Relaxed surfaces of Ta2Mo3Si (P63/mmc)

Miller indices refer to the conventional cell with roughly a = 5.1 Å, c = 8.4 Å. A slab's termination, or an adsorbate's site, needn't be the most stable one. Unless it was free, the lattice is the bulk crystal's, which may come from another functional.

A (10-10) slab (24 Mo, 8 Si and 16 Ta atoms), relaxed in RPBE:
48
Lattice="8.4337 0 0 0 10.4496 0 0 0 23.9496" pbc="T T F"
Si 4.138 0 7.894
Si 0.079 5.225 7.894
Mo 6.357 1.275 8.302
Mo 6.293 3.95 8.302
Mo 6.293 6.5 8.302
Mo 6.357 9.175 8.302
Mo 1.868 0 8.874
Mo 2.349 5.225 8.874
Ta 3.692 2.454 9.149
Ta 0.525 2.771 9.149
Ta 0.525 7.678 9.149
Ta 3.692 7.996 9.149
Mo 6.325 2.612 10.399
Mo 6.325 7.837 10.399
Ta 7.87 0 10.519
Ta 4.78 5.225 10.519
Ta 4.749 0 10.575
Ta 7.902 5.225 10.575
Mo 2.08 1.274 11.165
Mo 2.137 3.951 11.165
Mo 2.137 6.499 11.165
Mo 2.08 9.176 11.165
Si 0 2.645 11.975
Si 4.217 2.579 11.975
Si 0 7.804 11.975
Si 4.217 7.87 11.975
Mo 6.354 1.274 12.785
Mo 6.297 3.951 12.785
Mo 6.297 6.499 12.785
Mo 6.354 9.176 12.785
Ta 0.564 0 13.43
Ta 3.685 0 13.374
Ta 0.532 5.225 13.374
Ta 3.653 5.225 13.43
Mo 2.108 2.612 13.551
Mo 2.108 7.837 13.551
Ta 4.742 2.454 14.801
Ta 7.909 2.771 14.801
Ta 7.909 7.678 14.801
Ta 4.742 7.996 14.801
Mo 6.566 0 15.076
Mo 6.084 5.225 15.076
Mo 2.076 1.275 15.648
Mo 2.141 3.95 15.648
Mo 2.141 6.5 15.648
Mo 2.076 9.175 15.648
Si 4.296 0 16.055
Si 8.354 5.225 16.055

A (10-10) slab with H added as an adsorbate (1 H, 24 Mo, 8 Si and 16 Ta atoms), relaxed in RPBE with the first 26 atoms held:
49
Lattice="8.4337 0 0 0 10.4496 0 0 0 23.9496" pbc="T T F"
Si 4.138 0 6.644
Si 0.079 5.225 6.644
Mo 6.357 1.275 7.052
Mo 6.293 3.95 7.052
Mo 6.293 6.5 7.052
Mo 6.357 9.175 7.052
Mo 1.868 0 7.624
Mo 2.349 5.225 7.624
Ta 3.692 2.454 7.899
Ta 0.525 2.771 7.899
Ta 0.525 7.678 7.899
Ta 3.692 7.996 7.899
Mo 6.325 2.612 9.149
Mo 6.325 7.837 9.149
Ta 4.749 0 9.325
Ta 7.87 0 9.269
Ta 4.78 5.225 9.269
Ta 7.902 5.225 9.325
Mo 2.08 1.274 9.915
Mo 2.137 3.951 9.915
Mo 2.137 6.499 9.915
Mo 2.08 9.176 9.915
Si 0 2.645 10.725
Si 4.217 2.579 10.725
Si 0 7.804 10.725
Si 4.217 7.87 10.725
Mo 6.357 1.277 11.542
Mo 6.294 3.948 11.542
Mo 6.296 6.5 11.533
Mo 6.355 9.175 11.532
Ta 3.676 0.003 12.12
Ta 0.541 5.223 12.12
Ta 0.577 0.01 12.168
Ta 3.64 5.215 12.168
Mo 2.109 2.613 12.304
Mo 2.109 7.838 12.327
Ta 4.728 2.457 13.546
Ta 7.923 2.77 13.546
Ta 7.899 7.686 13.546
Ta 4.754 7.99 13.545
Mo 6.565 0.007 13.822
Mo 6.087 5.219 13.822
Mo 2.203 6.396 14.331
Mo 2.019 9.275 14.334
Mo 2.111 1.367 14.505
Mo 2.105 3.855 14.505
Si 8.363 5.239 14.794
Si 4.29 10.437 14.793
H 2.104 2.61 15.964

A (10-10) slab with H added as an adsorbate (1 H, 24 Mo, 8 Si and 16 Ta atoms), relaxed in RPBE with the first 26 atoms held:
49
Lattice="8.4337 0 0 0 10.4496 0 0 0 23.9496" pbc="T T F"
Si 4.138 0 6.644
Si 0.079 5.225 6.644
Mo 6.357 1.275 7.052
Mo 6.293 3.95 7.052
Mo 6.293 6.5 7.052
Mo 6.357 9.175 7.052
Mo 1.868 0 7.624
Mo 2.349 5.225 7.624
Ta 3.692 2.454 7.899
Ta 0.525 2.771 7.899
Ta 0.525 7.678 7.899
Ta 3.692 7.996 7.899
Mo 6.325 2.612 9.149
Mo 6.325 7.837 9.149
Ta 4.749 0 9.325
Ta 7.87 0 9.269
Ta 4.78 5.225 9.269
Ta 7.902 5.225 9.325
Mo 2.08 1.274 9.915
Mo 2.137 3.951 9.915
Mo 2.137 6.499 9.915
Mo 2.08 9.176 9.915
Si 0 2.645 10.725
Si 4.217 2.579 10.725
Si 0 7.804 10.725
Si 4.217 7.87 10.725
Mo 6.354 1.288 11.542
Mo 6.299 3.961 11.513
Mo 6.301 6.504 11.547
Mo 6.354 9.183 11.53
Ta 0.539 5.225 12.124
Ta 3.676 10.44 12.111
Ta 0.563 0.025 12.188
Ta 3.656 5.221 12.179
Mo 2.111 2.617 12.301
Mo 2.111 7.842 12.303
Ta 4.723 2.457 13.549
Ta 7.912 7.701 13.545
Ta 7.878 2.802 13.564
Ta 4.764 7.971 13.554
Mo 6.568 10.406 13.816
Mo 6.111 5.223 13.873
Mo 2.065 1.27 14.387
Mo 2.151 3.949 14.41
Mo 2.195 6.488 14.399
Mo 2.086 9.162 14.404
H 6.162 3.386 14.638
Si 8.402 5.292 14.805
Si 4.294 10.444 14.789

A (10-10) slab with N added as an adsorbate (24 Mo, 1 N, 8 Si and 16 Ta atoms), relaxed in RPBE with the first 26 atoms held:
49
Lattice="8.4337 0 0 0 10.4496 0 0 0 23.9496" pbc="T T F"
Si 4.138 0 6.644
Si 0.079 5.225 6.644
Mo 6.357 1.275 7.052
Mo 6.293 3.95 7.052
Mo 6.293 6.5 7.052
Mo 6.357 9.175 7.052
Mo 1.868 0 7.624
Mo 2.349 5.225 7.624
Ta 3.692 2.454 7.899
Ta 0.525 2.771 7.899
Ta 0.525 7.678 7.899
Ta 3.692 7.996 7.899
Mo 6.325 2.612 9.149
Mo 6.325 7.837 9.149
Ta 4.749 0 9.325
Ta 7.87 0 9.269
Ta 4.78 5.225 9.269
Ta 7.902 5.225 9.325
Mo 2.08 1.274 9.915
Mo 2.137 3.951 9.915
Mo 2.137 6.499 9.915
Mo 2.08 9.176 9.915
Si 0 2.645 10.725
Si 4.217 2.579 10.725
Si 0 7.804 10.725
Si 4.217 7.87 10.725
Mo 6.353 1.28 11.543
Mo 6.295 3.949 11.544
Mo 6.303 6.496 11.529
Mo 6.347 9.176 11.527
Ta 0.554 5.206 12.124
Ta 3.678 10.447 12.136
Ta 0.572 0.055 12.215
Ta 3.653 5.214 12.168
Mo 2.107 2.615 12.293
Mo 2.117 7.833 12.32
Ta 4.796 7.973 13.547
Ta 4.715 2.44 13.57
Ta 7.895 2.837 13.551
Ta 7.93 7.711 13.577
Mo 6.127 5.209 13.846
Mo 6.586 10.401 13.872
Mo 2.271 6.378 14.276
N 8.385 9.63 14.283
Mo 1.962 9.322 14.354
Mo 2.171 1.422 14.487
Mo 2.161 3.921 14.463
Si 8.396 5.252 14.819
Si 4.28 10.404 14.8

A (10-10) slab with N added as an adsorbate (24 Mo, 1 N, 8 Si and 16 Ta atoms), relaxed in RPBE with the first 26 atoms held:
49
Lattice="8.4337 0 0 0 10.4496 0 0 0 23.9496" pbc="T T F"
Si 4.138 0 6.644
Si 0.079 5.225 6.644
Mo 6.357 1.275 7.052
Mo 6.293 3.95 7.052
Mo 6.293 6.5 7.052
Mo 6.357 9.175 7.052
Mo 1.868 0 7.624
Mo 2.349 5.225 7.624
Ta 3.692 2.454 7.899
Ta 0.525 2.771 7.899
Ta 0.525 7.678 7.899
Ta 3.692 7.996 7.899
Mo 6.325 2.612 9.149
Mo 6.325 7.837 9.149
Ta 4.749 0 9.325
Ta 7.87 0 9.269
Ta 4.78 5.225 9.269
Ta 7.902 5.225 9.325
Mo 2.08 1.274 9.915
Mo 2.137 3.951 9.915
Mo 2.137 6.499 9.915
Mo 2.08 9.176 9.915
Si 0 2.645 10.725
Si 4.217 2.579 10.725
Si 0 7.804 10.725
Si 4.217 7.87 10.725
Mo 6.312 3.979 11.503
Mo 6.352 9.199 11.521
Mo 6.342 1.298 11.574
Mo 6.302 6.513 11.551
Ta 0.549 5.253 12.12
Ta 3.66 10.412 12.115
Ta 0.561 0.018 12.19
Ta 3.672 5.224 12.199
Mo 2.101 2.624 12.304
Mo 2.112 7.837 12.292
Ta 7.923 7.717 13.54
Ta 4.743 2.482 13.634
Ta 4.767 7.991 13.555
Ta 7.836 2.815 13.656
Mo 6.526 10.24 13.834
Mo 6.137 5.178 13.858
Mo 2.006 1.171 14.315
Mo 2.175 4.024 14.342
Mo 2.196 6.549 14.445
Mo 2.086 9.129 14.451
N 6.222 3.174 14.733
Si 0.015 5.373 14.793
Si 4.261 10.428 14.821
